Relaxed structures from a DFT study of the 180° domain wall on (21-30) in wurtzite Al0.667Y0.333N

They can include metastable forms and reference structures, such as a clean host or a free molecule. Learned potentials proposed many of the starting structures, and made any amorphous part.

The alloy with the wall at one place (Al72N108Y36), relaxed in r2SCAN+rVV10:
216
Lattice="10.3992 0 -0.0032 0 8.8348 -0.0067 -0.0092 3.131 29.5985" pbc="T T T"
N 7.879 0.332 0.201
Al 9.959 0.261 0.225
N 2.7 8.72 0.287
Y 4.96 8.753 0.381
N 0.131 2.009 0.591
Al 7.267 2.085 0.729
Y 2.4 1.964 0.818
N 5.296 2.039 0.971
N 8.083 5.528 1.34
Al 9.995 5.866 1.328
N 0.089 7.741 1.542
Al 4.7 5.952 1.737
N 2.844 6.135 1.746
Al 2.144 7.793 1.849
Y 7.601 7.645 1.911
N 5.416 7.591 2.244
N 7.621 2.676 2.542
Y 9.868 2.83 2.531
Al 4.896 2.634 2.741
N 0.213 4.87 2.744
Al 7.186 4.572 2.794
N 3.03 2.528 2.869
N 5.237 4.582 3.007
Y 2.381 4.626 3.138
N 2.744 8.437 3.703
Y 10.248 8.527 3.723
Al 4.769 8.382 3.802
N 7.989 8.519 3.933
Al 7.318 1.453 4.043
N 5.415 1.396 4.13
Al 2.352 1.418 4.187
N 0.489 1.699 4.191
N 7.687 5.414 4.425
Al 4.84 5.362 4.832
Y 9.945 5.432 4.753
N 2.98 5.585 4.997
Al 7.308 7.164 5.079
N 5.392 7.178 5.239
Al 2.368 7.302 5.298
N 0.516 7.31 5.367
N 8.202 2.155 5.571
Al 4.797 1.933 5.845
Al 10.098 2.145 5.823
N 2.923 1.772 5.952
N 0.179 3.89 6.192
Y 7.342 4.077 6.24
N 5.074 3.978 6.274
Y 2.492 3.948 6.372
N 8.235 7.319 6.773
Al 4.832 7.811 6.963
Al 10.172 7.788 6.963
N 2.937 7.874 7.086
N 5.535 9.565 7.081
Y 7.762 9.531 7.197
Al 2.165 0.792 7.385
N 0.105 0.881 7.352
Al 4.813 4.787 8.147
Y 10.116 4.761 8.12
N 7.919 4.808 8.342
Al 7.373 6.6 8.344
N 0.549 6.775 8.282
N 2.89 4.781 8.391
N 5.396 6.642 8.448
Al 2.392 6.647 8.472
Y 4.901 1.514 9.045
N 2.658 1.566 9.128
Al 10.082 1.605 9.201
N 8.092 1.694 9.199
N 5.587 3.579 9.348
Al 7.472 3.442 9.536
Al 2.193 3.443 9.624
N 0.303 3.329 9.658
N 8.005 7.559 9.833
Y 10.205 7.308 10.214
N 2.781 7.263 10.269
Al 4.757 7.303 10.33
Al 7.461 9.238 10.487
Al 2.249 9.128 10.562
N 0.372 9.34 10.586
N 5.538 9.028 10.753
N 7.995 3.87 11.311
Al 10.037 3.919 11.32
N 2.765 4.143 11.276
Y 4.935 4.087 11.373
Y 7.482 6.038 11.437
Al 2.238 5.905 11.716
N 0.294 5.718 11.76
N 5.265 6.218 11.81
N 8.143 9.861 12.122
Al 10.035 9.774 12.242
N 2.943 9.395 12.297
N 0.219 2.648 12.545
Al 4.83 9.527 12.478
Al 7.379 2.679 12.673
Y 2.396 2.635 12.861
N 5.359 2.518 12.97
N 8.312 6.557 13.342
Al 10.171 6.557 13.401
N 2.743 6.543 13.585
Al 4.674 6.619 13.603
Al 2.172 8.414 13.715
N 0.173 8.463 13.673
Y 7.615 8.524 13.782
N 5.288 8.382 13.904
N 7.782 3.295 14.381
Y 10.014 3.391 14.434
Al 4.895 3.404 14.688
N 2.938 3.529 14.835
N 0.278 5.463 14.806
Al 2.211 5.273 15.021
N 5.29 5.299 14.983
Y 7.508 5.382 14.973
N 2.187 9.379 15.409
Al 0.257 9.159 15.577
Al 5.418 8.905 15.697
N 7.303 8.747 15.935
N 9.874 1.912 15.988
Al 3.018 2.164 16.133
N 5.025 2.042 16.182
Y 7.64 2.043 16.239
N 2.202 5.654 16.891
Al 5.418 5.913 16.874
Y 10.346 5.901 16.928
N 4.765 7.66 16.905
Y 2.585 7.826 17.032
N 7.501 5.985 17.231
N 10.182 8.089 17.22
Al 8.06 7.871 17.348
Y 0.23 2.633 17.908
N 2.507 2.723 17.885
Al 5.376 2.868 18.031
N 4.866 4.69 18.236
N 7.275 2.849 18.28
Al 2.949 4.604 18.252
N 9.746 4.535 18.528
Al 7.876 4.601 18.574
Y 5.265 8.523 18.884
N 7.465 8.629 18.951
Al 0.276 8.547 19.084
N 2.299 8.6 19.146
N 9.818 10.166 19.428
Al 2.914 10.448 19.389
N 4.784 10.628 19.416
Al 7.941 10.373 19.509
N 2.462 5.244 20.05
Al 5.335 5.2 20.093
N 7.25 5.071 20.304
Y 0.243 5.231 20.382
N 4.733 6.967 20.361
Al 2.805 7.185 20.406
Y 7.993 7.189 20.538
N 10.223 7.408 20.494
N 2.304 2.231 21.036
Al 5.388 11.068 21.127
Y 0.112 10.837 21.374
N 7.362 10.843 21.371
Al 2.904 3.956 21.465
N 4.826 4.049 21.544
Al 7.832 3.895 21.715
N 9.656 3.914 21.85
N 2.234 7.946 22.157
Al 0.248 7.799 22.312
Y 5.245 7.808 22.322
N 4.599 9.89 22.32
Al 2.755 9.825 22.433
N 7.433 7.86 22.596
Al 8.066 9.612 22.85
N 9.922 9.419 22.967
N 1.938 4.381 23.089
Al 5.403 4.619 23.293
Al 0.068 4.534 23.378
N 9.936 6.367 23.425
N 7.323 4.543 23.505
Y 2.743 6.33 23.701
Al 7.944 6.44 23.75
N 5.006 6.318 23.901
N 2.019 10.446 24.118
Y 5.429 10.452 24.239
N 4.432 3.535 24.469
Al 0.119 10.376 24.498
Al 2.584 3.355 24.593
N 7.668 10.386 24.575
Al 8.139 3.39 24.887
N 10.045 3.427 24.886
Al 5.532 7.121 25.5
Y 10.251 7.087 25.544
N 2.011 6.948 25.613
N 7.625 7.095 25.642
N 4.887 8.849 25.602
Y 2.635 9.04 25.751
Al 8.156 9.153 25.952
N 10.061 9.284 25.969
Y 5.304 4.169 26.384
N 2.18 4.017 26.541
N 7.569 3.953 26.634
Al 0.232 3.956 26.685
Al 2.731 5.877 26.931
N 4.63 6.177 26.869
Al 8.071 5.747 27.164
N 9.95 5.651 27.223
Y 5.485 9.598 27.622
N 2.014 9.96 27.617
Al 0.135 9.802 27.706
N 7.74 9.647 27.774
N 4.629 11.561 27.812
Al 2.742 11.612 27.95
Al 8.127 11.579 28.004
N 10.022 11.581 28.047
N 2.27 6.457 28.665
Al 0.3 6.381 28.769
N 7.47 6.471 28.831
Y 5.152 6.641 28.947
Al 8.19 8.227 29.101
N 10.209 8.317 29.074
Y 2.434 8.64 29.283
N 4.802 8.727 29.498

The alloy with the wall at one place (Al72N108Y36), relaxed in r2SCAN+rVV10:
216
Lattice="10.3992 0 0 0 8.8348 0 -0.0197 3.0215 29.5816" pbc="T T T"
N 2.851 0.55 0.053
Al 4.747 0.384 0.199
Al 10.071 0.187 0.341
N 8.168 8.75 0.49
N 0.186 1.944 0.653
Al 2.164 2.202 0.727
N 5.293 2.158 0.774
Y 7.539 1.977 0.91
N 3.001 5.789 1.485
Al 4.897 5.928 1.494
N 5.324 7.862 1.508
Y 9.912 6.137 1.67
Y 2.403 7.924 1.734
Al 7.299 7.88 1.851
N 0.232 8.15 1.928
N 7.665 6.07 1.979
Al 4.741 2.877 2.52
N 2.786 2.733 2.567
Y 10.177 2.815 2.628
N 7.944 3.026 2.797
Al 2.412 4.67 2.921
N 5.271 4.689 2.95
N 0.586 4.775 2.973
Al 7.238 4.697 3.18
N 7.899 8.882 3.458
Y 5.01 8.605 3.633
Al 10.023 8.687 3.615
N 2.81 8.566 3.822
N 5.436 1.924 4.002
N 0.439 1.424 4.105
Al 2.299 1.538 4.077
Al 7.34 1.802 4.099
Al 4.745 5.272 4.749
N 8.063 5.037 4.872
N 2.758 5.358 4.869
Y 10.34 5.304 4.984
N 5.506 6.947 4.97
Y 7.699 7.209 5.038
Al 2.177 7.405 5.124
N 0.005 7.558 5.154
Al 4.835 2.3 5.745
N 2.851 2.155 5.814
N 7.875 2.173 5.909
Y 10.08 2.031 6.029
N 5.388 4.101 6.168
Al 2.372 3.923 6.316
Al 7.352 4.002 6.258
N 0.52 3.949 6.595
N 2.732 8.001 6.802
N 5.549 1.048 6.944
Y 4.97 7.788 6.901
Al 9.933 7.842 7.052
N 7.939 7.896 7.209
Al 2.179 0.904 7.263
Al 7.395 0.943 7.298
N 0.251 9.478 7.672
N 3.035 4.336 8.046
Al 4.919 4.595 7.961
N 8.037 4.645 7.998
Al 9.956 4.594 8.066
N 0.075 6.401 8.118
Y 2.311 6.385 8.29
N 5.407 6.335 8.54
Al 7.358 6.463 8.457
N 2.665 1.634 8.905
Y 4.889 1.612 8.947
N 7.942 1.531 9.104
Al 9.905 1.534 9.214
N 5.684 3.566 9.275
Al 2.046 3.329 9.405
Al 7.503 3.437 9.435
N 0.087 3.386 9.484
Y 9.955 7.183 10.134
N 7.818 7.112 10.201
Al 4.916 7.068 10.253
N 5.496 8.832 10.313
N 2.945 6.865 10.394
Y 2.188 9.034 10.469
Al 7.391 9 10.453
N 10.354 9.306 10.683
Y 4.715 4.221 11.122
N 2.452 3.95 11.232
N 8.018 4.012 11.236
Al 9.956 3.939 11.288
N 0.075 5.699 11.64
Al 1.996 5.752 11.638
Al 7.472 5.88 11.639
N 5.593 6.149 11.756
N 2.884 9.957 12.234
Y 5.091 9.531 12.39
N 7.836 9.661 12.354
Al 9.81 9.805 12.362
N 5.512 2.792 12.504
Al 2.062 2.71 12.609
Al 7.364 2.826 12.609
N 0.101 2.697 12.691
Al 0.001 6.395 13.405
N 1.965 6.451 13.364
N 7.988 6.457 13.435
Al 8.195 8.307 13.82
N 10.108 8.471 13.81
Y 5.632 6.631 13.918
Y 2.334 8.572 13.866
N 4.518 8.473 14.312
N 7.428 3.48 14.398
Al 0.214 3.206 14.504
N 2.3 3.006 14.577
Y 5.092 3.24 14.615
N 10.134 5.04 14.788
Al 8.208 5.101 14.798
Y 2.494 5.184 15.061
N 4.72 5.253 15.35
N 7.219 8.657 15.417
Al 0.061 9.129 15.653
N 9.956 2.097 15.823
Al 5.386 8.905 15.863
Y 7.784 1.985 16.012
N 1.893 9.2 15.975
Al 2.826 1.96 16.23
N 4.838 1.816 16.389
N 7.555 5.717 16.745
Y 10.218 5.864 16.908
N 9.675 8 16.888
Al 5.535 5.741 16.961
Al 7.795 7.72 17
N 2.028 5.697 17.194
Y 2.919 7.727 17.236
N 5.193 7.619 17.306
Y 0.219 2.691 17.93
N 2.479 2.663 17.992
Al 5.341 2.63 18.071
N 7.294 2.715 18.095
N 4.819 4.547 18.296
Al 7.897 4.491 18.338
Al 2.881 4.484 18.373
N 9.751 4.55 18.629
N 7.476 8.535 18.729
Y 0.048 8.437 18.963
Al 5.562 8.425 18.997
N 2.277 8.565 19.152
N 4.821 10.172 19.409
Al 7.907 10.268 19.386
Al 2.916 10.283 19.463
N 9.804 10.429 19.677
N 7.215 5.059 19.948
Al 5.397 5.053 20.027
N 2.217 4.934 20.093
Al 0.318 5.102 20.183
N 10.066 6.842 20.422
Y 7.751 7.092 20.485
N 5.251 7.169 20.503
Y 2.933 7.047 20.593
N 7.195 10.543 21.099
Al 5.348 10.78 21.139
N 4.696 3.778 21.276
N 2.248 10.806 21.258
Al 0.312 10.948 21.276
Y 8.178 3.727 21.43
Al 2.733 3.824 21.537
N 0.014 3.964 21.695
Y 0.07 7.818 22.339
Al 5.512 7.878 22.383
N 2.264 7.885 22.512
Al 7.888 9.723 22.633
N 9.772 9.928 22.555
N 7.477 7.841 22.682
Al 2.935 9.642 22.7
N 4.84 9.683 22.654
Y 5.316 4.583 23.261
N 7.558 4.696 23.322
N 2.358 4.605 23.425
Al 0.333 4.623 23.469
N 4.678 6.671 23.531
Al 8.127 6.389 23.832
Al 2.814 6.58 23.757
N 10.067 6.365 23.926
N 7.302 10.571 24.242
N 2.481 10.291 24.42
Y 0.291 10.355 24.511
Al 5.359 10.375 24.46
Al 8.012 3.477 24.699
Al 2.902 3.268 24.825
N 9.936 3.528 24.858
N 4.761 3.275 24.971
N 7.521 6.847 25.518
N 2.33 7.204 25.501
Al 0.342 7.031 25.573
Y 5.311 7.066 25.612
Y 8.033 8.938 25.707
Al 2.854 9.054 25.891
N 4.759 9.205 25.898
N 10.279 8.812 26.114
N 7.328 4.045 26.367
N 2.14 3.591 26.503
Al 0.262 3.866 26.587
Al 5.446 3.876 26.626
Al 8.084 5.701 26.84
N 10.155 5.682 26.815
N 4.862 5.578 27.23
Y 2.668 5.67 27.158
N 7.116 9.545 27.535
Al 5.291 9.669 27.646
Al 0.373 9.65 27.799
N 2.372 9.568 27.827
Y 7.983 11.46 27.933
Al 2.863 11.448 27.956
N 4.881 11.49 28.017
N 10.257 11.491 28.022
N 7.553 6.251 28.615
Al 5.471 6.301 28.815
Y 10.338 6.619 28.789
N 2.213 6.639 29.087
N 5.008 8.238 29.14
N 9.81 8.744 29.126
Al 2.998 8.29 29.238
Y 7.529 8.407 29.288

The alloy with the wall at one place (Al72N108Y36), relaxed in r2SCAN+rVV10:
216
Lattice="10.3992 0 0 0 8.8348 0 -0.0197 3.0215 29.5816" pbc="T T T"
N 2.845 0.554 0.052
Al 4.741 0.388 0.194
Al 10.072 0.194 0.346
N 8.17 8.752 0.491
N 0.184 1.95 0.656
Al 2.158 2.206 0.727
N 5.285 2.16 0.769
Y 7.532 1.976 0.909
N 2.992 5.798 1.484
Al 4.889 5.935 1.489
N 5.321 7.867 1.502
Y 9.907 6.15 1.67
Y 2.396 7.932 1.733
Al 7.294 7.886 1.849
N 0.228 8.163 1.939
N 7.662 6.081 1.982
Al 4.732 2.887 2.504
N 2.776 2.742 2.564
Y 10.169 2.822 2.627
N 7.939 3.037 2.788
Al 2.402 4.677 2.917
N 5.263 4.695 2.937
N 0.578 4.782 2.97
Al 7.229 4.706 3.175
N 7.894 8.895 3.454
Y 5.002 8.621 3.616
Al 10.011 8.701 3.622
N 2.801 8.582 3.821
N 5.431 1.937 3.979
N 0.424 1.439 4.12
Al 2.285 1.552 4.074
Al 7.334 1.815 4.09
Al 4.731 5.28 4.73
N 8.056 5.046 4.864
N 2.747 5.371 4.872
N 5.499 6.951 4.935
Y 10.328 5.317 4.976
Y 7.687 7.219 5.029
Al 2.138 7.431 5.118
N 0 7.568 5.163
Al 4.822 2.314 5.711
N 2.836 2.172 5.81
N 7.869 2.191 5.897
Y 10.068 2.071 6.04
N 5.37 4.106 6.145
Al 7.336 4.016 6.245
Al 2.368 3.938 6.322
N 0.518 3.994 6.613
Y 4.928 7.797 6.847
N 2.691 8.022 6.797
N 5.544 1.045 6.88
Al 9.907 7.867 7.074
N 7.928 7.916 7.191
Al 2.148 0.924 7.255
Al 7.382 0.953 7.274
N 0.227 9.512 7.683
Al 4.909 4.606 7.934
N 8.013 4.667 7.977
N 3.028 4.334 8.065
Al 9.923 4.623 8.073
N 0.028 6.433 8.165
Y 2.259 6.38 8.254
Al 7.346 6.49 8.435
N 5.388 6.353 8.46
Y 4.867 1.616 8.861
N 2.644 1.654 8.896
N 7.903 1.548 9.086
Al 9.842 1.549 9.23
N 5.673 3.558 9.239
Al 1.99 3.332 9.41
Al 7.492 3.462 9.423
N 0.049 3.415 9.49
Al 4.856 7.078 10.147
N 7.806 7.126 10.186
Y 9.946 7.152 10.215
N 5.46 8.841 10.243
N 2.848 6.879 10.354
Al 7.363 9.002 10.433
Y 2.089 9.05 10.413
N 10.254 9.305 10.699
Y 4.604 4.172 11.037
N 8.049 4.058 11.206
N 2.327 3.904 11.267
Al 10.003 3.966 11.332
N 5.537 6.06 11.518
Al 7.367 5.882 11.589
Al 2.027 5.745 11.709
N 0.114 5.761 11.852
N 2.764 9.886 12.238
Y 4.982 9.679 12.251
N 7.736 9.675 12.353
Al 9.719 9.713 12.438
N 5.539 2.913 12.507
Al 7.378 2.853 12.552
Al 1.999 2.655 12.718
N 0.008 2.68 12.759
N 2.738 6.3 13.363
N 7.786 6.527 13.43
Al 9.754 6.498 13.47
Y 4.951 6.439 13.576
Y 2.187 8.431 13.766
Al 7.332 8.376 13.827
N 10.247 8.393 13.775
N 5.243 8.533 14.093
N 7.76 3.449 14.328
Al 9.685 3.341 14.386
N 2.792 2.913 14.533
Y 5.049 3.183 14.625
N 10.1 5.15 14.763
Y 1.995 4.915 14.901
Al 7.478 5.252 14.938
N 5.571 5.202 15.279
Al 0.071 9.148 15.6
N 7.383 8.74 15.65
N 9.94 2.123 15.811
N 1.998 9.144 15.848
Al 5.514 8.837 15.912
Y 7.737 2.021 16.126
Al 2.941 1.888 16.187
N 4.956 1.754 16.411
Y 10.129 5.836 16.9
N 2.038 5.535 17.033
Al 5.655 5.783 17.02
N 7.652 5.803 16.95
N 9.853 8.021 16.962
Al 7.968 7.784 17.109
Y 2.821 7.624 17.216
N 5.092 7.594 17.303
Y 0.269 2.67 17.902
N 2.54 2.592 17.96
Al 5.35 2.613 18.097
N 7.292 2.742 18.188
Al 2.901 4.436 18.309
N 4.836 4.549 18.275
Al 7.941 4.492 18.439
N 9.792 4.508 18.659
N 7.477 8.545 18.776
Al 5.544 8.411 18.992
Y 0.068 8.434 19.055
N 2.29 8.516 19.148
N 4.832 10.151 19.432
Al 7.92 10.277 19.435
Al 2.936 10.241 19.452
N 9.815 10.444 19.687
N 2.231 4.915 20.043
Al 5.399 5.029 20.03
N 7.219 5.045 20.027
Al 0.335 5.077 20.19
N 10.056 6.804 20.47
Y 7.745 7.085 20.523
N 5.257 7.161 20.509
Y 2.954 7.015 20.607
N 7.201 10.545 21.141
N 2.256 10.781 21.247
Al 5.354 10.769 21.154
N 4.684 3.763 21.272
Al 0.326 10.936 21.281
Y 8.208 3.714 21.478
Al 2.728 3.806 21.511
N 0.054 3.949 21.715
Y 0.078 7.8 22.369
Al 5.512 7.875 22.396
N 2.272 7.872 22.516
N 9.779 9.915 22.561
N 7.475 7.834 22.711
Al 2.938 9.631 22.703
N 4.844 9.676 22.67
Al 7.893 9.713 22.658
Y 5.313 4.573 23.255
N 2.369 4.602 23.429
N 7.555 4.687 23.351
Al 0.35 4.615 23.485
N 4.681 6.661 23.536
Al 2.82 6.57 23.765
Al 8.128 6.378 23.853
N 10.07 6.35 23.948
N 7.312 10.562 24.267
N 2.48 10.287 24.422
Y 0.291 10.35 24.519
Al 5.365 10.368 24.471
Al 8.013 3.47 24.722
Al 2.908 3.262 24.825
N 9.938 3.522 24.871
N 4.768 3.27 24.975
N 7.523 6.839 25.537
N 2.332 7.198 25.507
Al 0.346 7.024 25.587
Y 5.314 7.06 25.615
Y 8.037 8.926 25.723
Al 2.854 9.049 25.893
N 4.758 9.199 25.904
N 10.284 8.806 26.124
N 7.331 4.038 26.388
N 2.143 3.588 26.503
Al 0.267 3.862 26.596
Al 5.448 3.871 26.632
N 10.157 5.676 26.829
Al 8.085 5.694 26.856
N 4.863 5.575 27.233
Y 2.67 5.665 27.164
N 7.112 9.539 27.544
Al 5.287 9.667 27.65
Al 0.377 9.649 27.805
N 2.371 9.567 27.83
Y 7.994 11.447 27.938
Al 2.86 11.446 27.957
N 4.874 11.487 28.019
N 10.267 11.491 28.032
N 7.55 6.254 28.623
Al 5.468 6.304 28.815
Y 10.337 6.625 28.794
N 2.21 6.642 29.089
N 5.002 8.239 29.145
N 9.805 8.751 29.13
Al 2.994 8.293 29.237
Y 7.524 8.405 29.297

The alloy with the wall at one place (Al72N108Y36), relaxed in r2SCAN+rVV10:
216
Lattice="10.3992 0 0 0 8.8348 0 -0.0197 3.0215 29.5816" pbc="T T T"
N 2.841 0.56 0.046
Al 4.737 0.392 0.192
Al 10.062 0.192 0.343
N 8.16 8.75 0.485
N 0.177 1.948 0.653
Al 2.152 2.207 0.727
N 5.282 2.162 0.767
Y 7.527 1.977 0.906
N 2.991 5.796 1.486
Al 4.888 5.934 1.493
N 5.314 7.87 1.498
Y 9.894 6.15 1.682
Y 2.389 7.929 1.719
Al 7.284 7.888 1.845
N 0.222 8.161 1.931
N 7.647 6.081 1.986
Al 4.727 2.883 2.504
N 2.772 2.739 2.561
Y 10.163 2.821 2.623
N 7.933 3.034 2.786
Al 2.4 4.675 2.916
N 5.257 4.689 2.939
N 0.575 4.78 2.97
Al 7.221 4.7 3.176
N 7.889 8.893 3.447
Y 4.993 8.616 3.615
Al 10.006 8.699 3.613
N 2.793 8.577 3.805
N 5.425 1.931 3.978
N 0.422 1.435 4.108
Al 2.281 1.546 4.066
Al 7.328 1.809 4.086
Al 4.728 5.27 4.734
N 8.052 5.037 4.866
N 2.744 5.363 4.867
N 5.494 6.943 4.93
Y 10.325 5.311 4.976
Y 7.681 7.211 5.016
Al 2.137 7.425 5.101
N 10.392 7.561 5.146
Al 4.819 2.304 5.713
N 2.835 2.16 5.801
N 7.862 2.181 5.892
Y 10.061 2.069 6.024
Al 7.329 4.005 6.246
N 5.368 4.096 6.156
Al 2.368 3.923 6.311
N 0.518 3.984 6.607
Y 4.931 7.783 6.846
N 2.694 8.016 6.775
N 5.541 1.034 6.884
Al 9.896 7.86 7.054
Al 2.142 0.911 7.245
N 7.92 7.903 7.179
Al 7.381 0.942 7.269
N 0.221 9.503 7.649
N 3.029 4.321 8.048
Al 4.906 4.593 7.955
N 8.005 4.643 7.983
Al 9.916 4.605 8.064
N 0.011 6.42 8.138
Y 2.243 6.366 8.21
Al 7.35 6.475 8.43
N 5.4 6.341 8.461
N 2.634 1.636 8.89
Y 4.858 1.6 8.864
N 7.91 1.529 9.08
Al 9.863 1.53 9.206
N 5.66 3.539 9.276
Al 2.009 3.33 9.397
Al 7.485 3.436 9.43
N 0.055 3.4 9.479
Al 4.845 7.059 10.142
N 7.812 7.116 10.18
Y 9.96 7.134 10.193
N 2.842 6.877 10.289
N 5.441 8.836 10.271
Y 2.149 9.047 10.445
Al 7.353 8.989 10.425
N 10.308 9.277 10.657
Y 4.658 4.12 11.125
N 2.374 3.905 11.243
N 8.026 4.035 11.217
Al 9.977 3.942 11.304
N 5.532 6.055 11.524
Al 7.362 5.867 11.578
Al 2.06 5.758 11.653
N 0.137 5.719 11.815
Y 5.048 9.662 12.319
N 7.756 9.66 12.316
N 2.823 9.901 12.289
Al 9.715 9.69 12.361
Al 7.412 2.838 12.627
N 0.002 2.637 12.691
Al 1.965 2.668 12.667
N 5.566 2.903 12.67
N 2.803 6.417 13.263
Al 9.75 6.426 13.416
N 7.792 6.471 13.42
Y 5.016 6.482 13.596
N 10.237 8.325 13.686
Al 7.39 8.366 13.838
Y 2.13 8.466 13.789
N 5.494 8.547 14.175
Al 9.844 3.282 14.386
N 7.932 3.407 14.377
N 2.54 2.998 14.489
Y 4.82 3.145 14.732
N 10.182 5.129 14.731
Y 2.029 5.069 14.827
Al 7.477 5.185 14.92
N 5.568 5.146 15.262
N 7.99 8.771 15.527
Al 9.855 8.97 15.453
N 10.385 1.978 15.77
N 2.909 9.125 15.751
Al 4.856 8.996 15.887
Al 2.084 1.951 16.01
Y 7.613 2.009 16.131
N 5.415 1.847 16.416
N 7.652 5.824 16.924
Y 10.173 5.777 16.886
N 2.054 5.492 16.989
Al 5.626 5.807 16.986
N 10.069 7.946 17.002
Al 8.011 7.766 17.087
Y 2.747 7.586 17.295
N 5.047 7.616 17.274
N 2.33 2.562 17.905
Y 0.068 2.665 18.026
Al 5.467 2.651 18.094
N 7.444 2.783 18.24
Al 2.853 4.383 18.271
N 4.825 4.529 18.254
Al 7.941 4.57 18.455
N 9.781 4.582 18.717
N 7.497 8.562 18.727
Al 5.536 8.442 18.934
Y 0.064 8.414 19.122
N 2.268 8.526 19.209
N 4.82 10.201 19.38
Al 2.9 10.265 19.4
Al 7.92 10.266 19.473
N 9.79 10.407 19.794
N 2.237 4.934 20.03
Al 5.367 5.04 20.012
N 7.183 5.091 20.028
Al 0.346 5.112 20.235
N 10.025 6.812 20.543
Y 7.718 7.12 20.536
N 5.255 7.219 20.494
Y 2.968 7.033 20.649
Al 5.324 10.783 21.141
N 7.173 10.547 21.151
N 2.254 10.801 21.246
N 4.673 3.781 21.267
Al 0.331 10.947 21.345
Y 8.207 3.731 21.443
Al 2.722 3.822 21.509
N 0.054 3.962 21.733
Y 0.063 7.829 22.416
Al 5.505 7.904 22.399
N 2.257 7.892 22.541
N 9.765 9.946 22.625
N 7.464 7.855 22.727
Al 2.926 9.651 22.707
N 4.827 9.697 22.666
Al 7.879 9.738 22.68
Y 5.315 4.584 23.249
N 7.56 4.69 23.332
N 2.36 4.62 23.433
Al 0.338 4.629 23.5
N 4.67 6.673 23.52
Al 2.809 6.58 23.776
Al 8.12 6.381 23.855
N 10.059 6.359 23.968
N 7.289 10.578 24.28
N 2.478 10.302 24.429
Al 5.35 10.385 24.474
Y 0.293 10.371 24.569
Al 8.005 3.48 24.719
Al 2.902 3.28 24.826
N 9.926 3.54 24.884
N 4.759 3.29 24.973
N 7.507 6.839 25.536
N 2.329 7.206 25.519
Al 0.339 7.03 25.604
Y 5.3 7.065 25.61
Y 8.026 8.927 25.716
Al 2.852 9.057 25.899
N 4.752 9.206 25.902
N 10.271 8.804 26.143
N 7.323 4.048 26.386
N 2.133 3.595 26.504
Al 0.257 3.876 26.606
Al 5.442 3.882 26.631
N 10.148 5.685 26.841
Al 8.076 5.702 26.859
N 4.858 5.584 27.233
Y 2.666 5.668 27.173
N 7.108 9.54 27.541
Al 5.284 9.671 27.65
N 2.366 9.573 27.834
Al 0.37 9.652 27.818
Y 7.986 11.45 27.93
Al 2.856 11.452 27.955
N 4.871 11.492 28.015
N 10.259 11.493 28.031
N 7.543 6.262 28.625
Al 5.466 6.31 28.815
Y 10.331 6.633 28.803
N 2.203 6.647 29.094
N 4.998 8.244 29.144
N 9.8 8.758 29.143
Al 2.992 8.296 29.24
Y 7.519 8.412 29.298
